Relaxed structures: F-43m GaP(100) on Fdd2 Ba3P4(110)

10 cells of GaP(100) on 2 of Ba3P4(110), with [02-1] along [1-10]; the film is strained by +1.8% and −3.4% in the plane and +0.8% along its normal. The learned potential PET-MAD placed the film on the substrate, for up to three pairs of terminations. DFT then relaxed up to 6 Å on each side of the interface, with the rest of the substrate held and the rest of the film rigid, and the same atoms of each slab alone.

The interface (48 Ba, 70 Ga and 134 P atoms), relaxed in r2SCAN+rVV10:
252
Lattice="0 11.7431 0 -12.3677 0 0 0 0 56" pbc="T T F"
P -12.071 8.518 7.517
P -5.887 8.518 7.517
Ba -10.835 5.775 8.241
Ba -4.651 5.775 8.241
Ba -12.233 11.534 8.229
Ba -6.05 11.534 8.229
P -6.247 2.965 9.142
P -0.063 2.965 9.142
P -7.561 4.76 9.198
P -1.377 4.76 9.198
P -10.735 8.858 9.213
P -4.551 8.858 9.213
Ba -7.697 8.109 10.041
Ba -1.513 8.109 10.041
Ba -9.271 2.466 10.392
Ba -3.087 2.466 10.392
P -6.213 1.508 10.939
P -0.029 1.508 10.939
P -7.668 11.541 10.879
P -1.484 11.541 10.879
P -10.835 7.465 11.063
P -4.651 7.465 11.063
Ba -10.772 10.559 12.019
Ba -4.588 10.559 12.019
Ba -12.326 4.645 12.112
Ba -6.142 4.645 12.112
P -12.238 7.81 12.765
P -6.054 7.81 12.765
P -9.146 3.838 13.233
P -2.962 3.838 13.233
Ba -9.222 7.019 13.871
Ba -3.039 7.019 13.871
Ba -7.677 1.049 13.992
Ba -1.493 1.049 13.992
P -7.768 4.169 14.943
P -1.584 4.169 14.943
P -10.692 0.127 14.991
P -4.508 0.127 14.991
P -9.314 10.128 15.015
P -3.13 10.128 15.015
Ba -10.819 3.485 15.874
Ba -4.635 3.485 15.874
Ba -12.365 9.356 15.874
Ba -6.181 9.356 15.874
P -9.314 8.584 16.733
P -3.13 8.584 16.733
P -7.768 2.8 16.804
P -1.584 2.8 16.804
P -10.692 6.842 16.756
P -4.508 6.842 16.756
Ba -7.677 5.92 17.755
Ba -1.493 5.92 17.755
Ba -9.222 11.694 17.876
Ba -3.039 11.694 17.876
P -9.146 3.132 18.514
P -2.962 3.132 18.514
P -12.238 10.903 18.982
P -6.054 10.903 18.982
Ba -12.314 2.341 19.62
Ba -6.13 2.341 19.62
Ba -10.768 8.114 19.741
Ba -4.585 8.114 19.741
P -7.6 7.192 20.74
P -1.416 7.192 20.74
P -10.86 11.234 20.692
P -4.676 11.234 20.692
P -6.222 5.45 20.764
P -0.038 5.45 20.764
Ba -9.273 4.678 21.623
Ba -3.089 4.678 21.623
Ba -7.727 10.55 21.623
Ba -1.543 10.55 21.623
P -7.6 2.164 22.505
P -1.416 2.164 22.505
P -6.222 3.906 22.482
P -0.038 3.906 22.482
P -10.86 9.865 22.553
P -4.676 9.865 22.553
Ba -10.768 1.242 23.504
Ba -4.585 1.242 23.504
Ba -12.314 7.016 23.625
Ba -6.13 7.016 23.625
P -12.238 10.197 24.263
P -6.054 10.197 24.263
P -3.01 6.27 24.683
P -9.063 6.298 24.768
Ba -1.563 3.503 25.427
Ba -3.186 9.424 25.414
Ba -7.691 3.417 25.538
Ba -9.055 9.484 25.466
P -1.551 6.722 26.319
P -3.204 0.783 26.498
P -7.703 6.6 26.546
P -10.895 2.497 26.614
P -9.367 0.852 26.669
P -4.497 2.565 26.659
Ba -0.055 11.57 27.027
Ba -10.8 5.896 27.293
Ba -4.623 5.784 27.458
P -1.302 5.363 28.059
P -3.073 11.152 28.224
P -7.702 5.101 28.298
P -9.266 11.044 28.337
Ba -6.178 0.386 28.368
P -10.713 9.346 28.438
P -4.505 9.351 28.422
Ba -1.525 8.511 29.123
Ba -2.145 2.508 29.252
Ba -9.864 2.361 29.642
Ba -7.705 8.215 29.574
P -2.796 5.528 29.71
P -9.297 5.471 29.824
Ga -10.61 10.147 30.688
Ga -4.562 8.936 30.849
Ga -4.213 0.611 30.867
Ga -0.96 5.634 31.107
P -4.735 6.604 31.522
P -11.341 0.4 31.582
P -7.351 1.428 31.681
P -12.279 3.728 31.692
P -2.698 10.725 31.736
P -3.81 2.858 31.777
P -6.256 10.272 31.79
P -8.676 5.618 31.917
P -9.719 8.448 31.944
P -1.057 7.698 31.997
Ga -7.721 3.572 32.169
Ga -9.389 0.954 33.041
Ga -0.752 11.457 33.04
Ga -1.908 3.292 33.105
Ga -6.467 6.184 33.094
Ga -3.024 6.997 33.147
Ga -5.491 2.17 33.199
Ga -10.646 4.598 33.172
Ga -7.957 9.352 33.192
Ga -11.594 8.107 33.324
Ga -4.421 10.478 33.322
P -6.238 4.103 34.42
P -1.248 1.548 34.503
P -9.909 2.788 34.487
P -2.466 5.142 34.505
P -3.714 8.68 34.63
P -12.356 9.883 34.606
P -8.689 11.077 34.572
P -4.975 0.503 34.708
P -11.12 6.301 34.671
P -7.391 7.613 34.654
Ga -3.063 1.076 35.932
Ga -11.784 2.216 35.878
Ga -8.057 3.426 35.873
Ga -4.306 4.6 35.88
Ga -0.671 5.75 35.924
Ga -9.252 6.931 35.938
Ga -1.848 9.292 35.924
Ga -10.518 10.477 35.924
Ga -6.853 11.637 35.94
Ga -5.537 8.123 35.965
P -11.137 0.481 37.321
P -7.426 1.655 37.321
P -3.716 2.83 37.321
P -0.006 4.004 37.321
P -8.663 5.178 37.321
P -4.953 6.353 37.321
P -1.243 7.527 37.321
P -9.9 8.701 37.321
P -6.19 9.876 37.321
P -2.479 11.05 37.321
Ga -9.281 1.069 38.661
Ga -5.571 2.243 38.661
Ga -1.861 3.417 38.661
Ga -10.518 4.591 38.661
Ga -6.808 5.766 38.661
Ga -3.098 6.94 38.661
Ga -11.755 8.114 38.661
Ga -8.045 9.289 38.661
Ga -4.334 10.463 38.661
Ga -0.624 11.637 38.661
P -4.953 0.481 40.059
P -1.243 1.655 40.059
P -9.9 2.83 40.059
P -6.19 4.004 40.059
P -2.479 5.178 40.059
P -11.137 6.353 40.059
P -7.426 7.527 40.059
P -3.716 8.701 40.059
P -0.006 9.876 40.059
P -8.663 11.05 40.059
Ga -3.098 1.069 41.399
Ga -11.755 2.243 41.399
Ga -8.045 3.417 41.399
Ga -4.334 4.591 41.399
Ga -0.624 5.766 41.399
Ga -9.281 6.94 41.399
Ga -5.571 8.114 41.399
Ga -1.861 9.289 41.399
Ga -10.518 10.463 41.399
Ga -6.808 11.637 41.399
P -11.137 0.481 42.798
P -7.426 1.655 42.798
P -3.716 2.83 42.798
P -0.006 4.004 42.798
P -8.663 5.178 42.798
P -4.953 6.353 42.798
P -1.243 7.527 42.798
P -9.9 8.701 42.798
P -6.19 9.876 42.798
P -2.479 11.05 42.798
Ga -9.283 1.072 44.136
Ga -5.573 2.247 44.131
Ga -1.863 3.42 44.136
Ga -10.52 4.596 44.131
Ga -6.81 5.769 44.136
Ga -3.099 6.944 44.131
Ga -11.757 8.118 44.136
Ga -8.046 9.293 44.131
Ga -4.336 10.466 44.136
Ga -0.625 11.642 44.131
P -4.949 0.49 45.526
P -1.243 1.657 45.525
P -9.897 2.838 45.526
P -6.19 4.005 45.525
P -2.476 5.187 45.526
P -11.137 6.354 45.525
P -7.423 7.535 45.526
P -3.716 8.703 45.525
P -0.002 9.884 45.526
P -8.663 11.051 45.525
Ga -3.096 1.074 46.898
Ga -11.754 2.245 46.881
Ga -8.043 3.422 46.898
Ga -4.333 4.593 46.881
Ga -0.622 5.771 46.898
Ga -9.28 6.942 46.881
Ga -5.569 8.12 46.898
Ga -1.859 9.291 46.881
Ga -10.516 10.468 46.898
Ga -6.806 11.639 46.881
P -10.915 0.567 48.376
P -7.645 1.577 48.375
P -3.494 2.916 48.376
P -0.224 3.925 48.375
P -8.441 5.264 48.376
P -5.171 6.274 48.375
P -1.021 7.613 48.376
P -10.118 8.623 48.375
P -5.968 9.962 48.376
P -2.698 10.971 48.375
Ga -5.569 2.243 48.493
Ga -10.516 4.592 48.493
Ga -3.096 6.941 48.493
Ga -8.043 9.289 48.493
Ga -0.622 11.638 48.493

The strained slab of F-43m GaP(100) alone (70 Ga and 70 P atoms), relaxed in r2SCAN+rVV10:
140
Lattice="0 11.7431 0 -12.3677 0 0 0 0 30.24" pbc="T T F"
Ga -3.066 1.137 6.598
Ga -8.013 3.486 6.599
Ga -0.592 5.833 6.598
Ga -5.539 8.181 6.599
Ga -10.487 10.531 6.599
P -11.188 0.833 6.822
P -7.308 1.442 6.822
P -3.768 3.181 6.822
P -12.255 3.789 6.822
P -8.715 5.53 6.822
P -4.834 6.138 6.823
P -1.293 7.877 6.822
P -9.782 8.488 6.822
P -6.24 10.226 6.823
P -2.361 10.837 6.822
Ga -5.538 2.311 8.248
Ga -10.484 4.659 8.247
Ga -3.063 7.008 8.248
Ga -8.011 9.356 8.248
Ga -0.591 11.705 8.247
Ga -9.248 1.136 8.263
Ga -1.827 3.485 8.263
Ga -6.774 5.833 8.263
Ga -11.721 8.182 8.263
Ga -4.3 10.53 8.264
P -4.915 0.555 9.671
P -1.212 1.718 9.671
P -9.862 2.903 9.671
P -6.159 4.066 9.671
P -2.441 5.251 9.671
P -11.106 6.415 9.671
P -7.388 7.6 9.671
P -3.686 8.763 9.671
P -12.335 9.949 9.671
P -8.633 11.112 9.671
Ga -3.063 1.135 11.009
Ga -11.72 2.309 11.002
Ga -8.01 3.483 11.009
Ga -4.3 4.658 11.002
Ga -0.59 5.832 11.009
Ga -9.247 7.006 11.002
Ga -5.537 8.181 11.009
Ga -1.826 9.355 11.002
Ga -10.484 10.529 11.009
Ga -6.773 11.704 11.002
P -11.101 0.548 12.406
P -7.391 1.722 12.406
P -3.681 2.896 12.406
P -12.338 4.071 12.406
P -8.628 5.245 12.406
P -4.918 6.419 12.406
P -1.207 7.593 12.406
P -9.865 8.768 12.406
P -6.154 9.942 12.406
P -2.444 11.116 12.406
Ga -9.246 1.135 13.746
Ga -5.536 2.309 13.746
Ga -1.826 3.484 13.746
Ga -10.483 4.658 13.746
Ga -6.773 5.832 13.746
Ga -3.062 7.006 13.746
Ga -11.72 8.181 13.746
Ga -8.009 9.355 13.746
Ga -4.299 10.529 13.746
Ga -0.589 11.704 13.746
P -4.918 0.548 15.144
P -1.207 1.722 15.144
P -9.865 2.896 15.144
P -6.154 4.071 15.144
P -2.444 5.245 15.144
P -11.101 6.419 15.144
P -7.391 7.593 15.144
P -3.681 8.768 15.144
P -12.338 9.942 15.144
P -8.628 11.116 15.144
Ga -3.062 1.135 16.484
Ga -11.72 2.309 16.484
Ga -8.009 3.484 16.484
Ga -4.299 4.658 16.484
Ga -0.589 5.832 16.484
Ga -9.246 7.006 16.484
Ga -5.536 8.181 16.484
Ga -1.826 9.355 16.484
Ga -10.483 10.529 16.484
Ga -6.773 11.704 16.484
P -11.101 0.548 17.883
P -7.391 1.722 17.883
P -3.681 2.896 17.883
P -12.338 4.071 17.883
P -8.628 5.245 17.883
P -4.918 6.419 17.883
P -1.207 7.593 17.883
P -9.865 8.768 17.883
P -6.154 9.942 17.883
P -2.444 11.116 17.883
Ga -9.248 1.138 19.221
Ga -5.537 2.313 19.215
Ga -1.828 3.487 19.221
Ga -10.484 4.662 19.215
Ga -6.775 5.835 19.221
Ga -3.064 7.011 19.215
Ga -11.722 8.184 19.221
Ga -8.011 9.359 19.215
Ga -4.301 10.533 19.221
Ga -0.59 11.708 19.215
P -4.914 0.556 20.61
P -1.208 1.723 20.609
P -9.861 2.905 20.61
P -6.155 4.072 20.609
P -2.441 5.253 20.61
P -11.102 6.42 20.609
P -7.388 7.602 20.61
P -3.681 8.769 20.609
P -12.335 9.951 20.61
P -8.628 11.118 20.609
Ga -3.06 1.14 21.983
Ga -11.718 2.311 21.965
Ga -8.008 3.489 21.983
Ga -4.298 4.66 21.965
Ga -0.587 5.838 21.983
Ga -9.245 7.008 21.965
Ga -5.534 8.186 21.983
Ga -1.824 9.357 21.965
Ga -10.481 10.535 21.983
Ga -6.771 11.706 21.965
P -10.88 0.634 23.46
P -7.609 1.643 23.459
P -3.459 2.982 23.46
P -0.189 3.992 23.459
P -8.406 5.331 23.46
P -5.136 6.34 23.459
P -0.986 7.679 23.46
P -10.083 8.689 23.459
P -5.933 10.028 23.46
P -2.663 11.038 23.459
Ga -5.534 2.31 23.578
Ga -10.481 4.658 23.578
Ga -3.06 7.007 23.578
Ga -8.007 9.356 23.578
Ga -0.587 11.704 23.578

The interface (48 Ba, 70 Ga and 134 P atoms), relaxed in r2SCAN+rVV10:
252
Lattice="0 11.7431 0 -12.3677 0 0 0 0 56" pbc="T T F"
P -12.071 8.518 6.571
P -5.887 8.518 6.571
Ba -10.835 5.775 7.295
Ba -4.651 5.775 7.295
Ba -12.233 11.534 7.283
Ba -6.05 11.534 7.283
P -6.247 2.965 8.196
P -0.063 2.965 8.196
P -7.561 4.76 8.252
P -1.377 4.76 8.252
P -10.735 8.858 8.267
P -4.551 8.858 8.267
Ba -7.697 8.109 9.095
Ba -1.513 8.109 9.095
Ba -9.271 2.466 9.446
Ba -3.087 2.466 9.446
P -7.668 11.541 9.933
P -1.484 11.541 9.933
P -6.213 1.508 9.993
P -0.029 1.508 9.993
P -10.835 7.465 10.118
P -4.651 7.465 10.118
Ba -10.772 10.559 11.073
Ba -4.588 10.559 11.073
Ba -12.326 4.645 11.166
Ba -6.142 4.645 11.166
P -12.238 7.81 11.82
P -6.054 7.81 11.82
P -9.146 3.838 12.287
P -2.962 3.838 12.287
Ba -9.222 7.019 12.926
Ba -3.039 7.019 12.926
Ba -7.677 1.049 13.046
Ba -1.493 1.049 13.046
P -10.692 0.127 14.045
P -4.508 0.127 14.045
P -7.768 4.169 13.998
P -1.584 4.169 13.998
P -9.314 10.128 14.069
P -3.13 10.128 14.069
Ba -10.819 3.485 14.928
Ba -4.635 3.485 14.928
Ba -12.365 9.356 14.928
Ba -6.181 9.356 14.928
P -10.692 6.842 15.81
P -4.508 6.842 15.81
P -9.314 8.584 15.787
P -3.13 8.584 15.787
P -7.768 2.8 15.858
P -1.584 2.8 15.858
Ba -7.677 5.92 16.809
Ba -1.493 5.92 16.809
Ba -9.222 11.694 16.93
Ba -3.039 11.694 16.93
P -9.146 3.132 17.569
P -2.962 3.132 17.569
P -12.238 10.903 18.036
P -6.054 10.903 18.036
Ba -12.314 2.341 18.675
Ba -6.13 2.341 18.675
Ba -10.768 8.114 18.795
Ba -4.585 8.114 18.795
P -10.86 11.234 19.747
P -4.676 11.234 19.747
P -6.222 5.45 19.818
P -0.038 5.45 19.818
P -7.6 7.192 19.794
P -1.416 7.192 19.794
Ba -9.273 4.678 20.677
Ba -3.089 4.678 20.677
Ba -7.727 10.55 20.677
Ba -1.543 10.55 20.677
P -6.222 3.906 21.536
P -0.038 3.906 21.536
P -7.6 2.164 21.559
P -1.416 2.164 21.559
P -10.86 9.865 21.607
P -4.676 9.865 21.607
Ba -10.768 1.242 22.558
Ba -4.585 1.242 22.558
Ba -12.314 7.016 22.679
Ba -6.13 7.016 22.679
P -12.238 10.197 23.317
P -6.054 10.197 23.317
P -3.004 6.114 23.786
P -9.108 6.16 24.016
Ba -3.062 9.306 24.313
Ba -9.198 9.364 24.361
Ba -7.661 3.386 24.616
Ba -1.48 3.38 24.558
P -3.136 0.665 25.397
P -1.572 6.584 25.405
P -4.538 2.402 25.54
P -9.327 0.771 25.57
P -7.612 6.451 25.622
P -10.768 2.461 25.653
Ba -0.026 11.565 26.326
Ba -6.191 11.695 26.478
Ba -4.519 5.722 26.711
Ba -10.759 5.859 26.777
P -1.476 5.266 27.114
P -10.675 9.127 27.098
P -3.155 10.843 27.076
P -4.497 9.12 27.186
P -9.403 10.95 27.233
P -7.569 5.016 27.641
Ba -7.556 8.488 28.099
Ba -3.076 1.99 28.323
Ba -1.459 8.35 28.286
Ba -9.4 2.299 28.586
P -11.357 4.707 29.729
P -7.754 5.894 29.699
P -1.145 11.504 29.738
P -6.169 2.037 29.767
P -3.67 6.45 30.009
P -2.95 4.377 30.1
P -8.986 10.457 30.139
Ga -9.58 5.239 31.082
Ga -5.832 6.288 31.125
Ga -0.75 4.289 31.154
Ga -4.607 3.046 31.28
Ga -2.749 11.351 31.365
Ga -12.233 0.474 31.485
Ga -10.135 9.096 31.545
Ga -7.532 1.826 31.553
Ga -7.367 9.99 31.642
Ga -2.478 7.425 31.731
P -0.185 2.461 32.631
P -8.797 3.531 32.598
P -9.995 7.038 32.622
P -6.31 8.164 32.586
P -3.78 1.266 32.657
P -2.645 9.465 32.745
P -5.21 4.716 32.778
P -1.305 5.847 32.845
P -11.291 10.612 32.856
P -7.457 0.066 33.015
Ga -10.653 2.962 33.974
Ga -8.166 7.621 34.023
Ga -1.961 1.829 34.051
Ga -7.027 4.125 34.092
Ga -3.279 5.274 34.08
Ga -11.813 6.534 34.089
Ga -4.532 8.829 34.051
Ga -0.775 9.985 34.149
Ga -5.533 0.647 34.163
Ga -9.429 11.23 34.196
P -11.239 4.716 35.448
P -1.385 0.054 35.48
P -10.058 1.273 35.504
P -6.306 2.396 35.503
P -2.616 3.549 35.499
P -7.57 5.904 35.494
P -3.854 7.079 35.46
P -0.124 8.235 35.52
P -8.778 9.391 35.472
P -5.059 10.573 35.51
Ga -11.883 0.621 36.828
Ga -8.173 1.795 36.828
Ga -4.463 2.969 36.828
Ga -0.752 4.144 36.828
Ga -9.41 5.318 36.828
Ga -5.699 6.492 36.828
Ga -1.989 7.667 36.828
Ga -10.646 8.841 36.828
Ga -6.936 10.015 36.828
Ga -3.226 11.19 36.828
P -7.554 0.033 38.226
P -3.844 1.208 38.226
P -0.134 2.382 38.226
P -8.791 3.556 38.226
P -5.081 4.731 38.226
P -1.371 5.905 38.226
P -10.028 7.079 38.226
P -6.318 8.254 38.226
P -2.607 9.428 38.226
P -11.265 10.602 38.226
Ga -5.699 0.621 39.566
Ga -1.989 1.795 39.566
Ga -10.646 2.969 39.566
Ga -6.936 4.144 39.566
Ga -3.226 5.318 39.566
Ga -11.883 6.492 39.566
Ga -8.173 7.667 39.566
Ga -4.463 8.841 39.566
Ga -0.752 10.015 39.566
Ga -9.41 11.19 39.566
P -1.371 0.033 40.965
P -10.028 1.208 40.965
P -6.318 2.382 40.965
P -2.607 3.556 40.965
P -11.265 4.731 40.965
P -7.554 5.905 40.965
P -3.844 7.079 40.965
P -0.134 8.254 40.965
P -8.791 9.428 40.965
P -5.081 10.602 40.965
Ga -11.883 0.621 42.305
Ga -8.173 1.795 42.305
Ga -4.463 2.969 42.305
Ga -0.752 4.144 42.305
Ga -9.41 5.318 42.305
Ga -5.699 6.492 42.305
Ga -1.989 7.667 42.305
Ga -10.646 8.841 42.305
Ga -6.936 10.015 42.305
Ga -3.226 11.19 42.305
P -7.555 0.033 43.684
P -3.839 1.21 43.708
P -0.134 2.381 43.684
P -8.786 3.558 43.708
P -5.082 4.73 43.684
P -1.365 5.907 43.708
P -10.029 7.079 43.684
P -6.312 8.255 43.708
P -2.608 9.427 43.684
P -11.259 10.604 43.708
Ga -5.72 0.622 45.027
Ga -1.966 1.801 45.038
Ga -10.667 2.971 45.027
Ga -6.913 4.149 45.038
Ga -3.246 5.319 45.027
Ga -11.86 6.498 45.038
Ga -8.193 7.668 45.027
Ga -4.44 8.847 45.038
Ga -0.773 10.017 45.027
Ga -9.387 11.195 45.038
P -10.03 1.215 46.437
P -2.609 3.564 46.437
P -7.556 5.912 46.437
P -0.136 8.261 46.437
P -5.083 10.61 46.437
P -1.373 0.029 46.464
P -6.32 2.377 46.464
P -11.267 4.726 46.464
P -3.846 7.075 46.464
P -8.793 9.423 46.464
Ga -11.748 0.219 47.723
Ga -8.317 2.198 47.73
Ga -4.327 2.568 47.723
Ga -0.897 4.547 47.73
Ga -9.274 4.917 47.723
Ga -5.844 6.895 47.73
Ga -1.854 7.265 47.723
Ga -10.791 9.244 47.73
Ga -6.801 9.614 47.723
Ga -3.37 11.593 47.73
P -3.787 1.234 49.433
P -8.734 3.583 49.433
P -1.314 5.931 49.433
P -6.261 8.28 49.433
P -11.208 10.629 49.433

The strained slab of F-43m GaP(100) alone (70 Ga and 70 P atoms), relaxed in r2SCAN+rVV10:
140
Lattice="0 11.7431 0 -12.3677 0 0 0 0 33.6" pbc="T T F"
P -1.381 0.026 6.946
P -6.329 2.376 6.944
P -11.275 4.723 6.945
P -3.854 7.069 6.943
P -8.8 9.419 6.945
Ga -0.006 0.466 8.632
Ga -7.705 1.939 8.63
Ga -4.954 2.815 8.63
Ga -0.285 4.288 8.63
Ga -9.901 5.164 8.631
Ga -5.231 6.635 8.628
Ga -2.48 7.511 8.629
Ga -10.178 8.985 8.63
Ga -7.426 9.86 8.631
Ga -2.758 11.333 8.631
P -3.856 1.203 9.933
P -8.803 3.551 9.933
P -1.382 5.9 9.933
P -6.329 8.247 9.933
P -11.276 10.596 9.934
P -7.566 0.028 9.974
P -0.146 2.377 9.975
P -5.093 4.726 9.974
P -10.04 7.074 9.975
P -2.619 9.421 9.974
Ga -5.697 0.596 11.311
Ga -2.014 1.808 11.312
Ga -10.644 2.945 11.311
Ga -6.961 4.156 11.312
Ga -3.224 5.294 11.311
Ga -11.908 6.505 11.312
Ga -8.17 7.643 11.311
Ga -4.488 8.854 11.311
Ga -0.75 9.991 11.311
Ga -9.435 11.202 11.312
P -1.382 0.028 12.701
P -10.039 1.202 12.723
P -6.329 2.376 12.701
P -2.619 3.551 12.723
P -11.276 4.725 12.701
P -7.566 5.9 12.723
P -3.855 7.074 12.7
P -0.145 8.248 12.723
P -8.802 9.422 12.701
P -5.092 10.597 12.723
Ga -11.894 0.615 14.047
Ga -8.184 1.79 14.047
Ga -4.473 2.964 14.047
Ga -0.763 4.138 14.047
Ga -9.421 5.312 14.047
Ga -5.71 6.487 14.047
Ga -2 7.661 14.047
Ga -10.657 8.835 14.047
Ga -6.947 10.01 14.047
Ga -3.237 11.184 14.047
P -7.566 0.028 15.446
P -3.855 1.202 15.446
P -0.145 2.377 15.446
P -8.802 3.551 15.446
P -5.092 4.725 15.446
P -1.382 5.899 15.446
P -10.039 7.074 15.446
P -6.329 8.248 15.446
P -2.618 9.422 15.446
P -11.276 10.597 15.446
Ga -5.71 0.615 16.786
Ga -2 1.79 16.786
Ga -10.657 2.964 16.786
Ga -6.947 4.138 16.786
Ga -3.237 5.312 16.786
Ga -11.894 6.487 16.786
Ga -8.184 7.661 16.786
Ga -4.473 8.835 16.786
Ga -0.763 10.01 16.786
Ga -9.421 11.184 16.786
P -1.382 0.028 18.184
P -10.039 1.202 18.184
P -6.329 2.377 18.184
P -2.618 3.551 18.184
P -11.276 4.725 18.184
P -7.566 5.899 18.184
P -3.855 7.074 18.184
P -0.145 8.248 18.184
P -8.802 9.422 18.184
P -5.092 10.597 18.184
Ga -11.894 0.615 19.524
Ga -8.184 1.79 19.524
Ga -4.473 2.964 19.524
Ga -0.763 4.138 19.524
Ga -9.421 5.312 19.524
Ga -5.71 6.487 19.524
Ga -2 7.661 19.524
Ga -10.657 8.835 19.524
Ga -6.947 10.01 19.524
Ga -3.237 11.184 19.524
P -7.566 0.027 20.904
P -3.85 1.204 20.927
P -0.145 2.376 20.904
P -8.797 3.553 20.927
P -5.093 4.724 20.904
P -1.376 5.901 20.927
P -10.04 7.073 20.904
P -6.324 8.25 20.927
P -2.619 9.422 20.904
P -11.271 10.598 20.927
Ga -5.731 0.617 22.246
Ga -10.678 2.965 22.246
Ga -3.257 5.314 22.246
Ga -8.204 7.663 22.246
Ga -0.784 10.011 22.246
Ga -1.977 1.795 22.258
Ga -6.924 4.144 22.258
Ga -11.871 6.493 22.258
Ga -4.451 8.841 22.258
Ga -9.398 11.19 22.258
P -1.384 0.023 23.684
P -10.041 1.21 23.656
P -6.331 2.372 23.684
P -2.62 3.558 23.656
P -11.278 4.721 23.684
P -7.567 5.907 23.656
P -3.857 7.069 23.684
P -0.147 8.255 23.656
P -8.804 9.418 23.684
P -5.094 10.604 23.656
Ga -11.759 0.214 24.943
Ga -8.328 2.193 24.95
Ga -4.338 2.562 24.943
Ga -0.908 4.541 24.95
Ga -9.285 4.911 24.943
Ga -5.855 6.89 24.95
Ga -1.865 7.26 24.943
Ga -10.802 9.239 24.95
Ga -6.812 9.608 24.943
Ga -3.381 11.587 24.95
P -3.798 1.229 26.653
P -8.745 3.577 26.653
P -1.325 5.926 26.653
P -6.272 8.275 26.653
P -11.219 10.623 26.653
